Relaxed structures from a DFT study of Cu on Zn's site next to a vacancy of Zn in ZnO (P63mc)

They can include metastable forms, forms that only their symmetry keeps from distorting, and reference structures, such as a clean host or a free molecule. Many lattices were held, and may come from another functional. Learned potentials proposed many of the starting structures, and made any amorphous part.

A supercell with the defect (1 Cu, 70 O and 68 Zn atoms, charge +1, net moment 4 μB), relaxed in HSE06:
139
Lattice="0 11.2078 -5.2115 8.0885 -8.4059 -5.2115 -8.0885 -8.4059 -5.2115" pbc="T T T"
O 0.016 -9.313 -13.652
O 0.079 -3.805 -13.634
Zn 3.25 -1.906 -13.142
Zn -0.008 -7.458 -13.015
Zn -1.621 -4.687 -13.02
Cu 1.653 -4.65 -12.975
Zn -3.237 -1.879 -13.025
Zn 0.013 -1.88 -13.031
O 1.405 -4.777 -11.174
O -3.244 -7.486 -11.054
O -1.667 -4.677 -11.056
O -3.244 -1.866 -11.05
O -0.02 -1.884 -11.057
O 3.237 -1.638 -11.141
O -1.615 0.927 -11.056
O 1.617 0.92 -11.053
O 4.855 0.93 -11.054
O 0.005 -13.095 -11.039
O -1.621 -10.291 -11.048
O 1.62 -10.28 -11.046
O -0.02 -7.501 -11.049
O 3.226 -7.474 -11.049
O -4.855 0.946 -11.036
Zn 0.024 -14.962 -10.447
Zn -1.614 -12.155 -10.427
Zn 1.623 -12.145 -10.442
Zn -0.003 -9.359 -10.421
Zn 1.608 -6.569 -10.427
Zn -1.626 -6.545 -10.43
Zn -3.267 -3.732 -10.42
Zn -0.059 -3.743 -10.418
Zn -4.852 -0.924 -10.419
Zn -1.64 -0.931 -10.417
Zn 1.522 -0.912 -10.391
Zn 4.953 -0.911 -10.403
Zn -6.462 1.892 -10.439
Zn -3.225 1.876 -10.421
Zn -0.01 1.874 -10.424
Zn 3.234 1.865 -10.425
Zn 6.479 1.871 -10.431
O -4.843 -6.536 -8.451
O -1.611 -6.537 -8.454
O 1.614 -6.55 -8.457
O -0.008 -3.732 -8.455
O -3.243 1.888 -8.451
O 6.472 1.866 -8.453
O -4.873 4.643 -8.496
O -1.628 4.67 -8.455
O 4.872 4.661 -8.452
O -1.601 -12.181 -8.447
O 1.622 -12.163 -8.449
O -3.229 -9.359 -8.446
O 0 -9.362 -8.443
O 3.235 -9.351 -8.443
O 4.855 -6.556 -8.44
O -6.461 -3.725 -8.438
O -3.24 -3.717 -8.442
O 6.497 -3.723 -8.436
O -4.864 -0.895 -8.438
O -1.62 -0.924 -8.444
O 1.606 -0.933 -8.443
O 4.867 -0.934 -8.448
O -0.009 1.872 -8.45
O 3.232 1.86 -8.448
O -6.483 1.974 -8.419
O 1.62 4.666 -8.448
O 3.235 -3.734 -8.201
Zn -4.85 -10.279 -7.808
Zn -1.617 -10.3 -7.82
Zn 1.62 -10.285 -7.829
Zn 4.857 -10.282 -7.83
Zn -3.227 -7.484 -7.839
Zn -0.012 -7.495 -7.826
Zn 3.238 -7.483 -7.822
Zn -4.848 -4.669 -7.822
Zn -1.639 -4.674 -7.821
Zn 1.531 -4.725 -7.805
Zn 4.946 -4.719 -7.826
Zn -6.463 -1.861 -7.813
Zn -0.022 -1.866 -7.8
Zn 6.498 -1.864 -7.81
Zn -3.244 -1.848 -7.815
Zn 3.239 -1.768 -7.796
Zn 4.854 0.948 -7.813
Zn -4.835 0.961 -7.804
Zn -1.632 0.951 -7.805
Zn 1.602 0.956 -7.808
Zn -0.012 3.743 -7.811
Zn 3.237 3.735 -7.822
Zn -1.601 6.525 -7.821
Zn 1.627 6.53 -7.813
Zn -3.242 3.749 -7.745
O -6.46 -7.47 -5.866
O -3.217 -7.479 -5.864
O 4.853 -4.678 -5.852
O 0.007 -7.476 -5.85
O 3.236 -7.48 -5.842
O 6.483 -7.47 -5.833
O -4.843 -4.67 -5.837
O -1.606 -4.674 -5.847
O 1.621 -4.675 -5.847
O -3.234 -1.866 -5.838
O -0.002 -1.875 -5.833
O 3.232 -1.873 -5.843
O -1.632 0.931 -5.831
O 1.608 0.929 -5.836
O -3.196 3.736 -5.834
O 0.011 3.742 -5.838
O 3.225 3.73 -5.847
O -1.585 6.544 -5.84
O 1.634 6.539 -5.837
O 0.016 9.348 -5.823
Zn -4.83 -6.552 -5.268
Zn 1.619 -6.55 -5.207
Zn -1.614 -6.543 -5.214
Zn 4.853 -6.548 -5.219
Zn -3.218 -3.733 -5.23
Zn -0.001 -3.736 -5.201
Zn 3.24 -3.743 -5.205
Zn -4.849 -0.932 -5.213
Zn -1.62 -0.925 -5.207
Zn 1.607 -0.933 -5.204
Zn 4.859 -0.941 -5.206
Zn -3.258 1.928 -5.224
Zn -0.02 1.877 -5.221
Zn 3.228 1.866 -5.219
Zn -1.646 4.658 -5.221
Zn 1.614 4.669 -5.211
Zn 0.03 7.473 -5.211
O -3.226 -3.749 -3.24
O 0.012 -3.739 -3.228
O 3.244 -3.74 -3.235
O -1.61 -0.948 -3.223
O 1.625 -0.942 -3.232
O -0.001 1.869 -3.235
Zn 0.01 -1.875 -2.599
Zn -1.608 0.92 -2.614
Zn 1.623 0.934 -2.638
Zn 0.022 3.733 -2.609

A supercell with the defect (1 Cu, 70 O and 68 Zn atoms, charge +1, net moment 2 μB), relaxed in HSE06:
139
Lattice="0 11.2078 -5.2115 8.0885 -8.4059 -5.2115 -8.0885 -8.4059 -5.2115" pbc="T T T"
O 0.006 -9.339 -13.671
O -0.023 -3.701 -13.639
Zn 0 -7.484 -13.014
Zn -1.622 -4.68 -12.994
Zn 1.609 -4.658 -13.017
Zn -3.276 -1.879 -13.005
Zn 3.233 -1.861 -13.03
Zn -0.013 -1.837 -13.015
O -1.623 0.947 -11.155
O 0.211 -13.199 -11.143
O -1.59 -10.238 -11.069
O 3.244 -7.452 -11.059
O 3.233 -1.855 -11.058
O 1.618 0.938 -11.053
O 4.851 0.939 -11.059
O 1.634 -10.253 -11.047
O -3.239 -7.497 -11.019
O 0.018 -7.466 -11.039
O -1.621 -4.676 -11.029
O 1.613 -4.657 -11.046
O -3.266 -1.882 -11.023
O 0.005 -1.863 -11.035
O -4.858 0.931 -11.046
Zn -1.635 -0.954 -10.46
Zn -0.011 -15.035 -10.372
Zn 1.686 -12.07 -10.392
Zn -0.025 -9.364 -10.433
Zn -1.612 -6.559 -10.427
Zn 1.623 -6.529 -10.426
Zn -3.241 -3.749 -10.406
Zn -0.005 -3.734 -10.414
Zn 3.228 -3.719 -10.437
Zn -4.874 -0.94 -10.407
Zn 1.621 -0.931 -10.414
Zn 4.855 -0.931 -10.421
Zn 6.471 1.835 -10.411
Zn -6.475 1.857 -10.414
Zn -3.252 1.873 -10.438
Zn 0.014 1.884 -10.447
Zn 3.238 1.855 -10.415
O 3.244 -9.328 -8.452
O 4.867 -6.53 -8.45
O -6.463 -3.735 -8.45
O 6.475 -3.726 -8.484
O -1.621 -0.919 -8.483
O 4.86 -0.936 -8.453
O -3.232 1.871 -8.472
O -0.01 1.864 -8.478
O 1.601 -12.125 -8.44
O -3.16 -9.414 -8.386
O 0.001 -9.316 -8.422
O -4.835 -6.566 -8.434
O -1.613 -6.543 -8.443
O 1.636 -6.521 -8.442
O -3.239 -3.737 -8.43
O -0.002 -3.729 -8.437
O 3.238 -3.717 -8.449
O -4.858 -0.923 -8.435
O 1.621 -0.927 -8.438
O -6.481 1.886 -8.443
O 3.246 1.865 -8.44
O 6.47 1.871 -8.435
O -4.865 4.677 -8.447
O -1.623 4.672 -8.447
O 1.618 4.662 -8.446
O 4.853 4.671 -8.428
O -1.678 -12.079 -8.22
Cu -1.576 -10.304 -7.854
Zn 4.871 -4.645 -7.926
Zn -4.859 -10.294 -7.802
Zn 1.636 -10.252 -7.815
Zn 4.86 -10.271 -7.826
Zn -3.211 -7.478 -7.817
Zn 3.245 -7.464 -7.826
Zn 0.017 -7.443 -7.823
Zn -4.85 -4.682 -7.827
Zn -1.617 -4.671 -7.824
Zn 1.62 -4.653 -7.828
Zn -6.476 -1.858 -7.818
Zn -3.234 -1.859 -7.833
Zn -0.007 -1.854 -7.832
Zn 6.481 -1.867 -7.764
Zn 3.246 -1.847 -7.814
Zn -4.859 0.948 -7.825
Zn -1.622 0.934 -7.824
Zn 1.615 0.942 -7.827
Zn 4.859 0.917 -7.792
Zn -3.244 3.739 -7.827
Zn -0.007 3.731 -7.83
Zn 3.227 3.725 -7.801
Zn -1.628 6.549 -7.841
Zn 1.59 6.526 -7.815
O 4.641 -4.798 -5.93
O -3.23 -1.86 -5.851
O -1.616 0.937 -5.85
O -1.622 6.555 -5.865
O -6.475 -7.469 -5.835
O -3.236 -7.474 -5.844
O 0.001 -7.462 -5.843
O 3.236 -7.471 -5.839
O 6.472 -7.485 -5.838
O -4.86 -4.671 -5.842
O -1.621 -4.672 -5.843
O 1.619 -4.667 -5.842
O 0.005 -1.86 -5.85
O 3.243 -1.849 -5.823
O 1.613 0.944 -5.847
O -3.241 3.745 -5.845
O 0 3.737 -5.847
O 3.234 3.723 -5.828
O 1.608 6.537 -5.843
O 0.004 9.344 -5.849
Zn -1.618 4.694 -5.264
Zn 4.861 -6.636 -5.16
Zn -4.848 -6.537 -5.21
Zn -1.619 -6.534 -5.212
Zn 1.615 -6.534 -5.209
Zn -3.23 -3.725 -5.229
Zn -0.013 -3.726 -5.227
Zn 3.164 -3.673 -5.178
Zn 4.923 -0.997 -5.228
Zn -4.837 -0.907 -5.224
Zn -1.614 -0.932 -5.219
Zn 1.614 -0.916 -5.22
Zn -3.228 1.875 -5.228
Zn -0.002 1.869 -5.227
Zn 3.24 1.852 -5.21
Zn 1.622 4.672 -5.226
Zn -0.009 7.473 -5.214
O -3.249 -3.728 -3.252
O -0.004 -3.731 -3.251
O 3.215 -3.744 -3.229
O -1.608 -0.931 -3.24
O 1.641 -0.936 -3.235
O 0.005 1.868 -3.238
Zn -0.015 3.755 -2.715
Zn 0.008 -1.869 -2.616
Zn -1.613 0.928 -2.616
Zn 1.62 0.93 -2.609
